Relaxed structures: R-3c Al2O3(01-12) on P-4m2 HgCdTe2(100) [zincblende (110)]

4 cells of Al2O3(01-12) on 3 of HgCdTe2(100), with [2-1-10] along [010]; the film is strained by −2.9% and −3.9% in the plane and +3.0% along its normal. The learned potential PET-MAD placed the film on the substrate, for up to three pairs of terminations. DFT then relaxed up to 6 Å on each side of the interface, with the rest of the substrate held and the rest of the film rigid, and the same atoms of each slab alone.

The strained slab of R-3c Al2O3(01-12) alone (80 Al and 120 O atoms), relaxed in r2SCAN+rVV10:
200
Lattice="4.6089 0 0 0 19.6655 0 0 0 30.24" pbc="T T F"
O 2.814 0.436 6.894
O 1.929 2.895 6.894
O 2.814 5.353 6.894
O 1.929 7.811 6.894
O 2.814 10.269 6.894
O 1.929 12.727 6.894
O 2.814 15.185 6.894
O 1.929 17.644 6.894
Al 3.407 2.061 7.305
Al 1.336 4.519 7.305
Al 3.407 6.977 7.305
Al 1.336 9.435 7.305
Al 3.407 11.894 7.305
Al 1.336 14.352 7.305
Al 3.407 16.81 7.305
Al 1.336 19.268 7.305
O 0.329 1.019 7.888
O 4.414 3.477 7.888
O 0.329 5.935 7.888
O 4.414 8.393 7.888
O 0.329 10.851 7.888
O 4.414 13.31 7.888
O 0.329 15.768 7.888
O 4.414 18.226 7.888
Al 1.2 2.414 8.678
Al 3.544 4.872 8.678
Al 1.2 7.33 8.678
Al 3.544 9.789 8.678
Al 1.2 12.247 8.678
Al 3.544 14.705 8.678
Al 1.2 17.163 8.678
Al 3.544 19.621 8.678
O 2.819 1.685 9.097
O 1.924 4.143 9.097
O 2.819 6.601 9.097
O 1.924 9.059 9.097
O 2.819 11.518 9.097
O 1.924 13.976 9.097
O 2.819 16.434 9.097
O 1.924 18.892 9.097
O 4.231 0.022 10.414
O 0.512 2.48 10.414
O 4.231 4.939 10.414
O 0.512 7.397 10.414
O 4.231 9.855 10.414
O 0.512 12.313 10.414
O 4.231 14.772 10.414
O 0.512 17.23 10.414
Al 3.518 1.729 10.786
Al 1.225 4.188 10.786
Al 3.518 6.646 10.786
Al 1.225 9.104 10.786
Al 3.518 11.562 10.786
Al 1.225 14.02 10.786
Al 3.518 16.479 10.786
Al 1.225 18.937 10.786
O 2.108 0.666 11.545
O 2.635 3.124 11.545
O 2.108 5.583 11.545
O 2.635 8.041 11.545
O 2.108 10.499 11.546
O 2.635 12.957 11.545
O 2.108 15.415 11.545
O 2.635 17.873 11.545
Al 1.228 2.061 12.295
Al 3.514 4.519 12.296
Al 1.228 6.978 12.295
Al 3.514 9.436 12.296
Al 1.228 11.894 12.295
Al 3.514 14.352 12.296
Al 1.228 16.81 12.295
Al 3.514 19.269 12.296
O 4.228 1.313 12.64
O 0.515 3.773 12.639
O 4.228 6.23 12.64
O 0.515 8.689 12.639
O 4.228 11.146 12.64
O 0.515 13.605 12.639
O 4.228 16.062 12.64
O 0.515 18.522 12.639
O 1.924 2.136 14.01
O 2.819 4.593 14.011
O 1.924 7.053 14.01
O 2.819 9.509 14.011
O 1.924 11.969 14.01
O 2.819 14.426 14.011
O 1.924 16.885 14.01
O 2.819 19.342 14.011
Al 3.532 1.388 14.355
Al 1.21 3.846 14.355
Al 3.532 6.304 14.355
Al 1.21 8.762 14.355
Al 3.532 11.221 14.355
Al 1.21 13.679 14.355
Al 3.532 16.137 14.355
Al 1.21 18.595 14.355
O 0.33 0.326 15.114
O 4.413 2.784 15.114
O 0.33 5.243 15.114
O 4.413 7.701 15.114
O 0.33 10.159 15.114
O 4.413 12.617 15.114
O 0.33 15.075 15.114
O 4.413 17.534 15.114
Al 1.21 1.722 15.873
Al 3.533 4.181 15.873
Al 1.21 6.639 15.873
Al 3.533 9.097 15.873
Al 1.21 11.555 15.873
Al 3.533 14.013 15.873
Al 1.21 16.472 15.873
Al 3.533 18.93 15.873
O 2.82 0.976 16.217
O 1.923 3.433 16.218
O 2.82 5.892 16.217
O 1.923 8.349 16.218
O 2.82 10.808 16.217
O 1.923 13.266 16.218
O 2.82 15.725 16.217
O 1.923 18.182 16.218
O 0.514 1.796 17.589
O 4.229 4.256 17.588
O 0.514 6.713 17.589
O 4.229 9.172 17.588
O 0.514 11.629 17.589
O 4.229 14.088 17.588
O 0.514 16.545 17.589
O 4.229 19.005 17.588
Al 3.514 1.049 17.933
Al 1.228 3.507 17.933
Al 3.514 5.965 17.933
Al 1.228 8.424 17.933
Al 3.514 10.882 17.933
Al 1.228 13.34 17.933
Al 3.514 15.798 17.933
Al 1.228 18.256 17.933
O 2.634 2.446 18.692
O 2.109 4.904 18.691
O 2.634 7.362 18.692
O 2.109 9.82 18.691
O 2.634 12.278 18.692
O 2.109 14.736 18.691
O 2.634 17.195 18.692
O 2.109 19.653 18.691
Al 1.226 1.383 19.451
Al 3.516 3.841 19.45
Al 1.226 6.299 19.451
Al 3.516 8.757 19.45
Al 1.226 11.216 19.451
Al 3.516 13.674 19.45
Al 1.226 16.132 19.451
Al 3.516 18.59 19.45
O 4.232 0.63 19.816
O 0.511 3.09 19.816
O 4.232 5.546 19.816
O 0.511 8.007 19.816
O 4.232 10.463 19.816
O 0.511 12.923 19.816
O 4.232 15.379 19.816
O 0.511 17.84 19.816
O 1.925 1.429 21.136
O 2.82 3.887 21.136
O 1.925 6.345 21.136
O 2.82 8.803 21.136
O 1.925 11.261 21.136
O 2.82 13.72 21.136
O 1.925 16.178 21.136
O 2.82 18.636 21.136
Al 3.547 0.7 21.553
Al 1.198 3.158 21.553
Al 3.547 5.617 21.553
Al 1.198 8.075 21.553
Al 3.547 10.533 21.553
Al 1.198 12.991 21.553
Al 3.547 15.45 21.553
Al 1.198 17.907 21.553
O 4.414 2.094 22.35
O 0.33 4.551 22.351
O 4.414 7.01 22.35
O 0.33 9.467 22.351
O 4.414 11.927 22.35
O 0.33 14.384 22.351
O 4.414 16.843 22.35
O 0.33 19.3 22.351
Al 1.339 1.05 22.926
Al 3.405 3.51 22.926
Al 1.339 5.967 22.926
Al 3.405 8.426 22.926
Al 1.339 10.883 22.926
Al 3.405 13.342 22.926
Al 1.339 15.8 22.926
Al 3.405 18.259 22.926
O 2.814 0.213 23.344
O 1.931 2.671 23.345
O 2.814 5.13 23.344
O 1.931 7.588 23.345
O 2.814 10.046 23.344
O 1.931 12.504 23.345
O 2.814 14.963 23.344
O 1.931 17.42 23.345

The interface (80 Al, 15 Cd, 15 Hg, 120 O and 30 Te atoms), relaxed in r2SCAN+rVV10:
260
Lattice="4.6089 0 0 0 19.6655 0 0 0 53.76" pbc="T T F"
Te 0.003 1.51 6.937
Te 0.003 8.066 6.937
Te 0.003 14.621 6.937
Cd 2.307 2.846 7.758
Cd 2.307 9.401 7.758
Cd 2.307 15.956 7.758
Hg 0.003 0.12 9.36
Hg 0.003 6.675 9.36
Hg 0.003 13.23 9.36
Te 2.305 4.975 9.528
Te 2.305 11.53 9.528
Te 2.305 18.086 9.528
Te 0 1.646 11.783
Cd 2.304 3.278 11.783
Te 0 8.201 11.783
Cd 2.304 9.833 11.783
Te 0 14.756 11.783
Cd 2.304 16.388 11.783
Hg 0 0 14.087
Te 2.304 4.909 14.087
Hg 0 6.555 14.087
Te 2.304 11.464 14.087
Hg 0 13.11 14.087
Te 2.304 18.02 14.087
Te 0 1.646 16.391
Cd 2.304 3.278 16.391
Te 0 8.201 16.391
Cd 2.304 9.833 16.391
Te 0 14.756 16.391
Cd 2.304 16.388 16.391
Hg 0 0 18.696
Te 2.304 4.909 18.696
Hg 0 6.555 18.696
Te 2.304 11.464 18.696
Hg 0 13.11 18.696
Te 2.304 18.02 18.696
Te 0 1.646 21
Cd 2.304 3.278 21
Te 0 8.201 21
Cd 2.304 9.833 21
Te 0 14.756 21
Cd 2.304 16.388 21
Hg 0 0 23.305
Te 2.304 4.909 23.305
Hg 0 6.555 23.305
Te 2.304 11.464 23.305
Hg 0 13.11 23.305
Te 2.304 18.02 23.305
Te 0.004 1.62 25.631
Cd 2.31 3.258 25.619
Te 4.587 8.228 25.611
Cd 2.267 9.856 25.637
Te 0.099 14.798 25.553
Cd 2.416 16.398 25.596
Hg 4.519 12.756 27.42
Hg 0.213 19.177 27.447
Hg 0.053 6.159 27.483
Te 2.38 4.743 27.996
Te 2.233 11.383 28
Te 2.456 17.761 28.023
O 4.232 1.45 30.334
O 4.261 6.376 30.328
O 0.506 13.735 30.302
O 0.491 3.907 30.381
O 0.517 8.833 30.354
O 4.259 11.284 30.406
O 4.258 16.208 30.357
O 0.494 18.678 30.392
Al 3.593 4.738 30.699
Al 1.157 12.11 30.725
Al 1.147 17.04 30.725
Al 1.097 2.286 30.787
Al 1.12 7.217 30.791
Al 3.644 9.662 30.788
Al 3.655 14.585 30.773
Al 3.618 19.504 30.794
O 2.647 13.166 31.348
O 2.105 0.871 31.366
O 2.619 3.326 31.372
O 2.114 5.794 31.36
O 2.645 8.24 31.362
O 2.132 10.701 31.4
O 2.128 15.616 31.35
O 2.636 18.084 31.391
Al 1.222 4.399 32.145
Al 3.493 1.946 32.167
Al 3.51 6.839 32.159
Al 1.252 9.318 32.167
Al 3.533 11.773 32.153
Al 1.261 14.222 32.152
Al 3.526 16.689 32.15
Al 1.231 19.134 32.164
O 4.226 0.22 32.571
O 0.505 2.663 32.571
O 4.221 5.132 32.552
O 0.521 7.582 32.565
O 4.245 10.034 32.58
O 0.537 12.512 32.554
O 4.247 14.953 32.556
O 0.528 17.412 32.566
O 2.814 1.87 33.894
O 1.925 4.329 33.883
O 2.82 6.785 33.888
O 1.937 9.24 33.894
O 2.832 11.706 33.89
O 1.943 14.161 33.884
O 2.828 16.615 33.884
O 1.93 19.078 33.894
Al 3.533 0.163 34.265
Al 1.214 2.624 34.261
Al 3.532 5.077 34.252
Al 1.219 7.536 34.263
Al 3.538 9.997 34.264
Al 1.225 12.454 34.253
Al 3.543 14.912 34.255
Al 1.223 17.367 34.257
O 0.335 1.227 35.019
O 4.416 3.685 35.016
O 0.335 6.141 35.015
O 4.421 8.6 35.02
O 0.342 11.059 35.017
O 4.424 13.517 35.015
O 0.34 15.974 35.016
O 4.419 18.432 35.018
Al 3.54 2.289 35.769
Al 1.217 4.747 35.77
Al 3.54 7.205 35.769
Al 1.217 9.664 35.77
Al 3.54 12.122 35.769
Al 1.217 14.58 35.77
Al 3.54 17.038 35.769
Al 1.217 19.496 35.77
O 2.827 0.578 36.113
O 1.931 3.037 36.114
O 2.827 5.494 36.113
O 1.931 7.953 36.114
O 2.827 10.41 36.113
O 1.931 12.87 36.114
O 2.827 15.327 36.113
O 1.931 17.786 36.114
O 4.236 2.214 37.484
O 0.522 4.674 37.485
O 4.236 7.131 37.484
O 0.522 9.59 37.485
O 4.236 12.047 37.484
O 0.522 14.506 37.485
O 4.236 16.963 37.484
O 0.522 19.423 37.485
Al 3.522 0.504 37.829
Al 1.235 2.962 37.829
Al 3.522 5.421 37.829
Al 1.235 7.879 37.829
Al 3.522 10.337 37.829
Al 1.235 12.795 37.829
Al 3.522 15.254 37.829
Al 1.235 17.712 37.829
O 2.116 1.566 38.588
O 2.642 4.024 38.589
O 2.116 6.482 38.588
O 2.642 8.941 38.589
O 2.116 11.399 38.588
O 2.642 13.857 38.589
O 2.116 16.315 38.588
O 2.642 18.773 38.589
Al 1.236 0.17 39.347
Al 3.522 2.628 39.347
Al 1.236 5.086 39.347
Al 3.522 7.544 39.347
Al 1.236 10.002 39.347
Al 3.522 12.461 39.347
Al 1.236 14.919 39.347
Al 3.522 17.377 39.347
O 4.235 0.917 39.692
O 0.523 3.375 39.691
O 4.235 5.834 39.692
O 0.523 8.291 39.691
O 4.235 10.75 39.692
O 0.523 13.207 39.691
O 4.235 15.667 39.692
O 0.523 18.124 39.691
O 1.931 0.095 41.062
O 2.826 2.554 41.063
O 1.931 5.011 41.062
O 2.826 7.471 41.063
O 1.931 9.928 41.062
O 2.826 12.387 41.063
O 1.931 14.844 41.062
O 2.826 17.303 41.063
Al 3.54 0.843 41.407
Al 1.217 3.301 41.407
Al 3.54 5.759 41.407
Al 1.217 8.218 41.407
Al 3.54 10.676 41.407
Al 1.217 13.134 41.407
Al 3.54 15.592 41.407
Al 1.217 18.05 41.407
O 0.337 1.905 42.166
O 4.421 4.363 42.165
O 0.337 6.821 42.166
O 4.421 9.279 42.165
O 0.337 11.738 42.166
O 4.421 14.196 42.165
O 0.337 16.654 42.166
O 4.421 19.112 42.165
Al 1.219 0.509 42.924
Al 3.538 2.967 42.925
Al 1.219 5.426 42.924
Al 3.538 7.884 42.925
Al 1.219 10.342 42.924
Al 3.538 12.8 42.925
Al 1.219 15.259 42.924
Al 3.538 17.716 42.925
O 2.823 1.26 43.289
O 1.935 3.72 43.29
O 2.823 6.176 43.289
O 1.935 8.637 43.29
O 2.823 11.093 43.289
O 1.935 13.553 43.29
O 2.823 16.009 43.289
O 1.935 18.469 43.29
O 0.523 0.463 44.61
O 4.237 2.922 44.61
O 0.523 5.38 44.61
O 4.237 7.838 44.61
O 0.523 10.296 44.61
O 4.237 12.755 44.61
O 0.523 15.212 44.61
O 4.237 17.671 44.61
Al 3.51 1.192 45.027
Al 1.25 3.65 45.027
Al 3.51 6.109 45.027
Al 1.25 8.566 45.027
Al 3.51 11.025 45.027
Al 1.25 13.482 45.027
Al 3.51 15.941 45.027
Al 1.25 18.399 45.027
O 2.118 2.256 45.824
O 2.642 4.716 45.825
O 2.118 7.173 45.824
O 2.642 9.632 45.825
O 2.118 12.089 45.824
O 2.642 14.549 45.825
O 2.118 17.006 45.824
O 2.642 19.465 45.825
Al 1.108 0.841 46.4
Al 3.651 3.3 46.4
Al 1.108 5.757 46.4
Al 3.651 8.216 46.4
Al 1.108 10.673 46.4
Al 3.651 13.133 46.4
Al 1.108 15.59 46.4
Al 3.651 18.049 46.4
O 4.243 1.679 46.819
O 0.517 4.137 46.818
O 4.243 6.595 46.819
O 0.517 9.053 46.818
O 4.243 11.512 46.819
O 0.517 13.97 46.818
O 4.243 16.428 46.819
O 0.517 18.886 46.818
